Relaxed structures: Pb(111) on PbF2(111) (fluorite structure)

The metal film is strained to fit the substrate, and the learned potential PET-MAD placed it. DFT then relaxed the substrate's upper half and the film's two nearest planes, with the rest of the film rigid.

The substrate's slab alone (54 F and 27 Pb atoms), relaxed in r2SCAN+rVV10:
81
Lattice="12.4961 0 0 6.248 10.8219 0 0 0 30.9541" pbc="T T F"
F 4.164 2.404 5.5
F 8.329 2.404 5.5
F 12.495 2.404 5.5
F 6.246 6.011 5.5
F 10.412 6.011 5.5
F 14.577 6.011 5.5
F 8.329 9.618 5.5
F 12.495 9.618 5.5
F 16.66 9.618 5.5
Pb 2.078 1.2 6.155
Pb 6.244 1.2 6.155
Pb 10.409 1.2 6.155
Pb 4.161 4.807 6.155
Pb 8.326 4.807 6.155
Pb 12.492 4.807 6.155
Pb 6.244 8.414 6.155
Pb 10.409 8.414 6.155
Pb 14.575 8.414 6.155
F 2.081 3.606 7.05
F 6.247 3.606 7.05
F 10.412 3.606 7.05
F 4.164 7.213 7.05
F 8.329 7.213 7.05
F 12.495 7.213 7.05
F 6.247 10.821 7.05
F 10.412 10.821 7.05
F 14.577 10.821 7.05
F 2.081 1.201 8.611
F 6.246 1.201 8.611
F 10.411 1.201 8.611
F 4.163 4.808 8.611
F 8.329 4.808 8.611
F 12.494 4.808 8.611
F 6.246 8.415 8.611
F 10.411 8.415 8.611
F 14.577 8.415 8.611
Pb 0 0 9.525
Pb 4.165 0 9.525
Pb 8.331 0 9.525
Pb 2.083 3.607 9.525
Pb 6.248 3.607 9.525
Pb 10.413 3.607 9.525
Pb 4.165 7.215 9.525
Pb 8.331 7.215 9.525
Pb 12.496 7.215 9.525
F 4.163 2.403 10.438
F 8.329 2.403 10.438
F 12.494 2.403 10.438
F 6.246 6.011 10.438
F 10.411 6.011 10.438
F 14.577 6.011 10.438
F 8.329 9.618 10.438
F 12.494 9.618 10.438
F 16.659 9.618 10.438
F 2.08 3.604 11.998
F 6.245 3.604 11.998
F 10.411 3.604 11.998
F 4.163 7.212 11.998
F 8.328 7.212 11.998
F 12.493 7.212 11.998
F 6.245 10.819 11.998
F 10.411 10.819 11.998
F 14.576 10.819 11.998
Pb 4.162 2.403 12.892
Pb 8.327 2.403 12.892
Pb 12.492 2.403 12.892
Pb 6.244 6.01 12.892
Pb 10.409 6.01 12.892
Pb 14.575 6.01 12.892
Pb 8.327 9.618 12.892
Pb 12.492 9.618 12.892
Pb 16.658 9.618 12.892
F 2.079 1.199 13.55
F 6.245 1.199 13.55
F 10.41 1.199 13.55
F 4.162 4.806 13.55
F 8.327 4.806 13.55
F 12.493 4.806 13.55
F 6.245 8.414 13.55
F 10.41 8.414 13.55
F 14.575 8.414 13.55

The strained film alone (52 Pb atoms), relaxed in r2SCAN+rVV10:
52
Lattice="12.4961 0 0 6.248 10.8219 0 0 0 30.9541" pbc="T T F"
Pb 8.291 0.584 15.811
Pb 11.655 1.417 15.811
Pb 2.523 2.249 15.811
Pb 5.888 3.082 15.811
Pb 9.252 3.914 15.811
Pb 12.616 4.746 15.811
Pb 3.485 5.579 15.811
Pb 6.849 6.411 15.811
Pb 10.213 7.244 15.811
Pb 13.577 8.076 15.811
Pb 16.942 8.909 15.811
Pb 7.81 9.741 15.811
Pb 11.175 10.574 15.811
Pb 3.007 0.31 18.575
Pb 6.371 1.143 18.574
Pb 9.736 1.975 18.575
Pb 13.1 2.807 18.575
Pb 3.968 3.64 18.575
Pb 7.333 4.472 18.575
Pb 10.697 5.305 18.575
Pb 14.061 6.137 18.574
Pb 4.93 6.97 18.575
Pb 8.294 7.802 18.575
Pb 11.658 8.635 18.574
Pb 15.023 9.467 18.574
Pb 18.387 10.3 18.575
Pb 10.212 0.03 21.567
Pb 1.08 0.862 21.567
Pb 4.445 1.695 21.567
Pb 7.809 2.527 21.567
Pb 11.173 3.36 21.567
Pb 14.538 4.192 21.567
Pb 5.406 5.024 21.567
Pb 8.77 5.857 21.567
Pb 12.135 6.689 21.567
Pb 15.499 7.522 21.567
Pb 6.367 8.354 21.567
Pb 9.731 9.187 21.567
Pb 13.096 10.019 21.567
Pb 8.29 0.585 24.427
Pb 11.654 1.417 24.427
Pb 2.522 2.25 24.427
Pb 5.887 3.082 24.427
Pb 9.251 3.914 24.427
Pb 12.615 4.747 24.427
Pb 3.483 5.579 24.427
Pb 6.848 6.412 24.427
Pb 10.212 7.244 24.427
Pb 13.576 8.077 24.427
Pb 16.941 8.909 24.427
Pb 7.809 9.742 24.427
Pb 11.173 10.574 24.427
